Relaxed structures: Pnma NiSi(001) on Pm-3m SrZrO3(100)

5 cells of NiSi(001) on 5 of SrZrO3(100), with [1-10] along [011]; the film is strained by +5.0% and −4.0% in the plane and −0.7% along its normal. The learned potential PET-MAD placed the film on the substrate, for up to three pairs of terminations. DFT then relaxed up to 6 Å on each side of the interface, with the rest of the substrate held and the rest of the film rigid, and the same atoms of each slab alone.

The interface (50 Ni, 75 O, 50 Si, 25 Sr and 25 Zr atoms), relaxed in r2SCAN+rVV10:
225
Lattice="4.1398 4.1398 0 -12.4195 8.2797 0 0 0 46.08" pbc="T T F"
O -2.088 2.053 6.658
O 2.052 2.053 6.658
O -6.228 6.193 6.658
O -2.088 6.193 6.658
O -6.228 10.333 6.658
Sr 0.012 0.011 6.969
Sr -4.128 4.151 6.969
Sr 0.012 4.151 6.969
Sr -8.268 8.29 6.969
Sr -4.128 8.29 6.969
Zr -2.071 2.069 8.683
O -0.002 2.063 8.74
Zr 2.069 2.069 8.683
O -2.073 4.137 8.74
O 2.067 4.137 8.74
O -8.282 6.203 8.74
Zr -6.211 6.209 8.683
O -4.142 6.203 8.74
Zr -2.071 6.209 8.683
O -0.002 6.203 8.74
O -10.353 8.277 8.74
O -6.213 8.277 8.74
O -2.073 8.277 8.74
O -8.282 10.342 8.74
Zr -6.21 10.349 8.683
O -2.07 2.069 10.815
O 2.069 2.069 10.815
O -6.21 6.209 10.815
O -2.07 6.209 10.815
O -6.21 10.348 10.815
Sr -4.14 4.137 10.875
Sr 0 4.137 10.875
Sr -8.28 8.277 10.875
Sr -4.14 8.277 10.875
Sr -8.28 12.417 10.875
Zr -2.07 2.07 12.871
O 0 2.07 12.871
Zr 2.07 2.07 12.871
O -6.21 4.14 12.871
O -2.07 4.14 12.871
O 2.07 4.14 12.871
O -8.28 6.21 12.871
Zr -6.21 6.21 12.871
O -4.14 6.21 12.871
Zr -2.07 6.21 12.871
O 0 6.21 12.871
O -10.35 8.28 12.871
O -6.21 8.28 12.871
O -8.28 10.35 12.871
Zr -6.21 10.35 12.871
Sr 0 0 14.941
O -2.07 2.07 14.941
O 2.07 2.07 14.941
Sr -4.14 4.14 14.941
Sr 0 4.14 14.941
O -6.21 6.21 14.941
O -2.07 6.21 14.941
Sr -8.28 8.28 14.941
Sr -4.14 8.28 14.941
O -6.21 10.35 14.941
Zr -2.07 2.07 17.01
O 0 2.07 17.01
Zr 2.07 2.07 17.01
O -6.21 4.14 17.01
O -2.07 4.14 17.01
O 2.07 4.14 17.01
O -8.28 6.21 17.01
Zr -6.21 6.21 17.01
O -4.14 6.21 17.01
Zr -2.07 6.21 17.01
O 0 6.21 17.01
O -10.35 8.28 17.01
O -6.21 8.28 17.01
O -8.28 10.35 17.01
Zr -6.21 10.35 17.01
Sr 0 0 19.08
O -2.07 2.07 19.08
O 2.07 2.07 19.08
Sr -4.14 4.14 19.08
Sr 0 4.14 19.08
O -6.21 6.21 19.08
O -2.07 6.21 19.08
Sr -8.28 8.28 19.08
Sr -4.14 8.28 19.08
O -6.21 10.35 19.08
O 0.027 1.641 21.022
O -4.15 6.289 20.957
O -6.618 8.295 20.971
Zr -2.046 1.994 21.105
O 1.598 4.123 21.069
Zr -2.027 6.239 21.141
Zr -6.224 6.259 21.135
O -8.3 10.807 21.115
O -1.792 4.133 21.168
O -8.316 5.902 21.249
O 0.036 6.508 21.167
Zr -10.344 10.334 21.156
Zr -6.243 10.337 21.173
O -6.15 4.182 21.277
O -9.963 8.285 21.274
Sr -4.041 4.228 22.959
O -1.665 1.941 23.136
Sr 0.009 3.936 23.135
O -2.51 6.132 23.152
O -6.077 6.616 23.217
Sr -8.212 8.163 23.244
Sr -4.019 8.294 23.163
O -6.417 10.079 23.244
Sr -8.266 12.336 23.22
O 1.995 2.34 23.266
O 0.035 6.125 24.33
O -5.85 4.293 24.599
O -10.298 8.258 24.729
Zr -1.783 6.471 25.041
Zr -2.175 2.018 25.075
O -2.273 4.156 25.12
O -8.33 5.849 25.091
O -0.096 2.025 25.326
Zr -6.055 6.289 25.26
Zr -10.449 10.175 25.331
Zr -6.424 10.342 25.321
O -8.401 10.739 25.328
O -4.025 6.768 25.396
O -6.76 8.269 25.426
O 1.842 4.138 25.504
Si -8.15 5.772 26.821
Si -2.313 4.037 26.869
Si -3.737 6.928 27.098
Si 2.126 4.389 27.211
Ni -0.75 2.212 27.421
Ni -7.336 7.868 27.433
Ni -8.348 11.092 27.48
Ni -6.477 4.462 27.617
Ni -1.683 5.928 27.624
Ni -3.232 2.159 27.916
Ni -9.695 6.931 27.913
Si -9.435 9.098 27.86
Ni -3.941 4.995 28.219
Ni -4.95 8.482 28.249
Ni 1.618 2.581 28.3
Si -0.159 4.259 28.47
Si 0.519 0.588 28.56
Si -5.877 6.412 28.572
Si -6.971 9.673 28.773
Si -1.017 7.428 28.982
Si -1.591 2.104 29.579
Si -8.229 7.7 29.608
Si -3.231 8.676 29.748
Si -9.044 11.12 29.728
Si -2.36 5.415 29.777
Ni 1.398 4.308 30.25
Ni -10.203 9.204 30.206
Ni -3.446 3.47 30.325
Ni -4.404 6.779 30.285
Ni -5.231 10.024 30.308
Ni -0.269 0.581 30.851
Ni -1.029 3.855 30.897
Ni -6.876 6.363 30.943
Ni -7.7 9.583 30.938
Ni -1.85 7.2 31.077
Si 0.927 2.456 31.483
Si -4.87 4.981 31.524
Si 0.12 5.756 31.521
Si -10.691 7.397 31.495
Si -5.686 8.225 31.547
Si -2.7 3.595 32.479
Si 2.268 4.423 32.479
Si -8.496 6.079 32.479
Si -3.528 6.907 32.479
Si -9.324 9.39 32.479
Ni -0.72 2.187 33.041
Ni -6.516 4.671 33.041
Ni -1.548 5.499 33.041
Ni -7.344 7.983 33.041
Ni -8.172 11.294 33.041
Ni 1.765 2.599 33.722
Ni -4.031 5.083 33.722
Ni 0.937 5.911 33.722
Ni -9.826 7.567 33.722
Ni -4.859 8.395 33.722
Si 0.611 0.696 34.284
Si -0.217 4.008 34.284
Si -6.012 6.492 34.284
Si -1.045 7.32 34.284
Si -6.84 9.804 34.284
Si -1.56 2.066 35.233
Si -2.388 5.378 35.233
Si -8.184 7.862 35.233
Si -3.216 8.69 35.233
Si -9.011 11.174 35.233
Ni -3.539 3.48 35.793
Ni 1.428 4.308 35.793
Ni -4.367 6.792 35.793
Ni -10.163 9.276 35.793
Ni -5.195 10.104 35.793
Ni -0.247 0.571 36.468
Ni -1.075 3.883 36.468
Ni -6.871 6.367 36.468
Ni -1.903 7.195 36.468
Ni -7.699 9.679 36.468
Si 0.882 2.484 36.971
Si -4.914 4.968 36.971
Si 0.054 5.796 36.971
Si -10.71 7.452 36.971
Si -5.742 8.28 36.971
Si -2.718 3.587 38.036
Si 2.25 4.415 38.036
Si -8.514 6.071 38.036
Si -3.546 6.899 38.036
Si -9.342 9.382 38.036
Ni -0.787 2.174 38.477
Ni -6.583 4.658 38.477
Ni -1.615 5.486 38.477
Ni -7.411 7.97 38.477
Ni -8.239 11.281 38.477
Ni 1.654 2.588 39.136
Ni -4.141 5.072 39.136
Ni 0.826 5.9 39.136
Ni -9.937 7.556 39.136
Ni -4.969 8.384 39.136
Si 0.612 0.68 39.491
Si -0.216 3.992 39.491
Si -6.012 6.476 39.491
Si -1.044 7.304 39.491
Si -6.84 9.788 39.491

The strained slab of Pnma NiSi(001) alone (50 Ni and 50 Si atoms), relaxed in r2SCAN+rVV10:
100
Lattice="4.1398 4.1398 0 -12.4195 8.2797 0 0 0 25.6" pbc="T T F"
Si -2.184 3.669 6.496
Si -7.988 5.988 6.471
Si -3.736 6.817 6.983
Si -9.491 9.178 7.045
Si 2.204 4.438 7.148
Ni -1.661 5.721 7.122
Ni -7.453 8.04 7.125
Ni -0.717 2.111 7.232
Ni -6.512 4.437 7.174
Ni -8.294 11.081 7.238
Ni -3.901 4.745 7.631
Ni -9.707 7.068 7.554
Ni 0.875 6.214 7.692
Ni -4.952 8.568 7.719
Ni 1.672 2.514 7.9
Si -0.175 4.138 8.12
Si -5.966 6.462 8.089
Si -11.735 8.79 8.222
Si -6.916 9.724 8.422
Si -1.053 7.311 8.47
Si -8.28 7.758 9.246
Si -1.603 2.091 9.297
Si -2.423 5.333 9.272
Si -3.249 8.665 9.28
Si -9.049 11.124 9.395
Ni 1.425 4.29 9.804
Ni -4.396 6.747 9.786
Ni -3.506 3.453 9.912
Ni -10.166 9.199 9.858
Ni -5.188 10.004 9.894
Ni -0.233 0.569 10.515
Ni -1.036 3.873 10.517
Ni -6.862 6.338 10.497
Ni -1.88 7.154 10.563
Ni -7.66 9.577 10.559
Si 0.946 2.456 11.077
Si -4.876 4.95 11.083
Si 0.125 5.747 11.102
Si -10.659 7.384 11.091
Si -5.663 8.186 11.116
Si -2.685 3.571 12.059
Si 2.283 4.399 12.059
Si -8.48 6.055 12.059
Si -3.513 6.883 12.059
Si -9.308 9.367 12.059
Ni -0.705 2.164 12.621
Ni -6.5 4.648 12.621
Ni -1.533 5.476 12.621
Ni -7.328 7.96 12.621
Ni -8.156 11.271 12.621
Ni 1.781 2.575 13.302
Ni -4.015 5.059 13.302
Ni 0.953 5.887 13.302
Ni -9.811 7.543 13.302
Ni -4.843 8.371 13.302
Si 0.627 0.673 13.864
Si -0.201 3.985 13.864
Si -5.997 6.469 13.864
Si -1.029 7.297 13.864
Si -6.825 9.781 13.864
Si -1.544 2.043 14.813
Si -2.372 5.354 14.813
Si -8.168 7.838 14.813
Si -3.2 8.666 14.813
Si -8.996 11.15 14.813
Ni -3.524 3.457 15.373
Ni 1.444 4.285 15.373
Ni -4.352 6.769 15.373
Ni -10.148 9.252 15.373
Ni -5.18 10.081 15.373
Ni -0.231 0.548 16.047
Ni -1.059 3.86 16.047
Ni -6.855 6.344 16.047
Ni -1.887 7.172 16.047
Ni -7.683 9.656 16.047
Si 0.897 2.461 16.551
Si -4.899 4.945 16.551
Si 0.069 5.773 16.551
Si -10.694 7.429 16.551
Si -5.726 8.257 16.551
Si -2.702 3.563 17.616
Si 2.266 4.391 17.616
Si -8.498 6.047 17.616
Si -3.53 6.875 17.616
Si -9.326 9.359 17.616
Ni -0.772 2.151 18.057
Ni -6.567 4.635 18.057
Ni -1.6 5.463 18.057
Ni -7.396 7.946 18.057
Ni -8.223 11.258 18.057
Ni 1.67 2.565 18.716
Ni -4.126 5.049 18.716
Ni 0.842 5.877 18.716
Ni -9.921 7.532 18.716
Ni -4.954 8.36 18.716
Si 0.627 0.657 19.071
Si -0.2 3.969 19.071
Si -5.996 6.453 19.071
Si -1.028 7.281 19.071
Si -6.824 9.765 19.071

The interface (50 Ni, 75 O, 50 Si, 25 Sr and 25 Zr atoms), relaxed in r2SCAN+rVV10:
225
Lattice="4.1398 4.1398 0 -12.4195 8.2797 0 0 0 46.08" pbc="T T F"
Zr -2.072 2.065 6.643
Zr -6.212 6.205 6.643
Zr -2.072 6.205 6.643
Zr -10.352 10.345 6.643
Zr -6.212 10.345 6.643
O 0.002 2.064 6.656
O -6.204 4.136 6.656
O -2.064 4.136 6.656
O 2.075 4.136 6.656
O -8.278 6.204 6.656
O -4.138 6.204 6.656
O 0.002 6.204 6.656
O -10.344 8.276 6.656
O -6.204 8.276 6.656
O -8.278 10.344 6.656
Sr -4.148 4.134 8.477
Sr -0.008 4.134 8.477
Sr 4.132 4.134 8.477
Sr -8.287 8.274 8.477
Sr -4.148 8.274 8.477
O -2.065 2.068 8.596
O -6.205 6.208 8.596
O -2.065 6.208 8.596
O -10.345 10.348 8.596
O -6.205 10.348 8.596
Zr -2.069 2.069 10.688
O 0.004 2.07 10.683
Zr 2.07 2.069 10.688
O -6.196 4.139 10.685
O -2.056 4.139 10.685
O 2.084 4.139 10.685
O -8.275 6.21 10.683
Zr -6.209 6.209 10.688
O -4.136 6.21 10.683
Zr -2.069 6.209 10.688
O 0.004 6.21 10.683
O -10.336 8.279 10.685
O -6.196 8.279 10.685
O -8.275 10.35 10.683
Zr -6.209 10.349 10.688
Sr 0 0 12.734
O -2.07 2.07 12.734
O 2.07 2.07 12.734
Sr -4.14 4.14 12.734
Sr 0 4.14 12.734
O -6.21 6.21 12.734
O -2.07 6.21 12.734
Sr -8.28 8.28 12.734
Sr -4.14 8.28 12.734
O -6.21 10.35 12.734
Zr -2.07 2.07 14.804
O 0 2.07 14.804
Zr 2.07 2.07 14.804
O -6.21 4.14 14.804
O -2.07 4.14 14.804
O 2.07 4.14 14.804
O -8.28 6.21 14.804
Zr -6.21 6.21 14.804
O -4.14 6.21 14.804
Zr -2.07 6.21 14.804
O 0 6.21 14.804
O -10.35 8.28 14.804
O -6.21 8.28 14.804
O -8.28 10.35 14.804
Zr -6.21 10.35 14.804
Sr 0 0 16.874
O -2.07 2.07 16.874
O 2.07 2.07 16.874
Sr -4.14 4.14 16.874
Sr 0 4.14 16.874
O -6.21 6.21 16.874
O -2.07 6.21 16.874
Sr -8.28 8.28 16.874
Sr -4.14 8.28 16.874
O -6.21 10.35 16.874
Zr -2.07 2.07 18.944
O 0 2.07 18.944
Zr 2.07 2.07 18.944
O -6.21 4.14 18.944
O -2.07 4.14 18.944
O 2.07 4.14 18.944
O -8.28 6.21 18.944
Zr -6.21 6.21 18.944
O -4.14 6.21 18.944
Zr -2.07 6.21 18.944
O 0 6.21 18.944
O -10.35 8.28 18.944
O -6.21 8.28 18.944
O -8.28 10.35 18.944
Zr -6.21 10.35 18.944
Sr -12.347 8.252 20.929
Sr -8.229 8.372 20.918
O -2.113 2.297 21.03
Sr -0.072 4.135 20.97
Sr -4.084 4.167 20.966
O -2.139 5.94 21.024
O -6.051 6.419 20.967
Sr -4.159 8.161 20.986
O -10.209 10.281 21.003
O -6.391 10.269 21.038
O -2.152 8.239 22.728
O 2.526 4.124 22.766
O -8.242 6.616 22.759
O -10.649 8.34 22.889
O 0.013 2.444 23.014
O -0.003 5.809 22.991
Zr -6.186 6.165 23.015
Zr -2.076 2.006 23.069
Zr 2.099 2.123 23.058
O -4.148 6.119 23.12
Zr -2.067 6.109 23.148
Zr -6.106 10.45 23.055
O -5.869 8.37 23.254
O -8.217 10.148 23.369
O -2.336 4.031 23.525
Sr -7.8 8.201 24.878
Sr -3.95 8.182 24.898
Sr -12.245 8.26 24.883
O -6.507 5.935 24.982
Sr -0.183 4.103 25.087
O 2.08 5.506 25.083
O -2.024 6.583 25.103
O 1.766 2.098 25.181
Sr -4.457 4.257 25.171
O -9.942 6.76 25.206
Si 2.105 5.45 26.784
Si -10.212 10.422 26.839
Si -9.609 7.032 26.876
Ni -2.38 6.346 27.487
Ni 3.449 3.857 27.628
Ni -7.479 5.802 27.552
Ni -8.349 8.995 27.599
Ni -1.55 3.264 27.685
Ni 0.351 6.396 27.879
Si -4.236 7.957 27.879
Si -3.477 4.417 28.004
Ni 0.966 3.81 28.053
Ni -10.694 8.585 28.109
Ni -4.96 6.017 28.318
Ni -5.78 9.534 28.261
Si -0.032 1.756 28.441
Si -5.949 4.072 28.591
Si -6.867 7.592 28.685
Si -7.664 10.776 28.812
Si -1.012 5.007 28.858
Si 2.604 3.902 29.716
Si -2.435 3.013 29.792
Si -8.209 5.644 29.75
Si -3.17 6.371 29.765
Si -9.104 8.909 29.751
Ni 1.393 2.033 30.248
Ni -5.153 7.805 30.217
Ni -4.336 4.474 30.284
Ni 0.671 5.239 30.334
Ni -10.159 6.992 30.322
Ni -2.68 8.232 30.918
Ni -1.031 1.563 30.97
Ni -1.838 4.89 31.021
Ni -7.657 7.424 30.966
Ni -8.486 10.688 31.021
Si -5.657 5.991 31.524
Si -0.676 6.791 31.528
Si -11.485 8.489 31.511
Si -6.48 9.29 31.528
Si 0.139 3.446 31.56
Si -3.494 4.635 32.5
Si 1.474 5.463 32.5
Si -9.29 7.119 32.5
Si -4.322 7.947 32.5
Si -10.118 10.431 32.5
Ni -1.514 3.227 33.062
Ni 3.454 4.055 33.062
Ni -7.31 5.711 33.062
Ni -2.342 6.539 33.062
Ni -8.138 9.023 33.062
Ni -3.997 2.811 33.742
Ni 0.971 3.639 33.742
Ni -4.824 6.123 33.742
Ni -10.62 8.607 33.742
Ni -5.652 9.435 33.742
Si -0.182 1.736 34.304
Si -5.978 4.22 34.304
Si -1.01 5.048 34.304
Si -6.806 7.532 34.304
Si -7.634 10.844 34.304
Si -2.353 3.106 35.253
Si 2.614 3.934 35.253
Si -8.149 5.59 35.253
Si -3.181 6.418 35.253
Si -8.977 8.902 35.253
Ni 1.463 2.036 35.813
Ni -4.333 4.52 35.813
Ni 0.635 5.348 35.813
Ni -10.129 7.004 35.813
Ni -5.161 7.832 35.813
Ni -1.041 1.611 36.488
Ni -1.869 4.923 36.488
Ni -7.664 7.407 36.488
Ni -2.697 8.235 36.488
Ni -8.492 10.719 36.488
Si 0.088 3.524 36.991
Si -5.708 6.008 36.991
Si -0.74 6.836 36.991
Si -11.504 8.492 36.991
Si -6.536 9.32 36.991
Si -3.512 4.627 38.057
Si 1.456 5.455 38.057
Si -9.307 7.111 38.057
Si -4.34 7.939 38.057
Si -10.135 10.422 38.057
Ni -1.581 3.214 38.498
Ni 3.387 4.042 38.498
Ni -7.377 5.698 38.498
Ni -2.409 6.526 38.498
Ni -8.205 9.01 38.498
Ni -4.107 2.8 39.156
Ni 0.861 3.628 39.156
Ni -4.935 6.112 39.156
Ni -10.731 8.596 39.156
Ni -5.763 9.424 39.156
Si -0.182 1.72 39.511
Si -5.978 4.204 39.511
Si -1.01 5.032 39.511
Si -6.806 7.516 39.511
Si -7.634 10.828 39.511
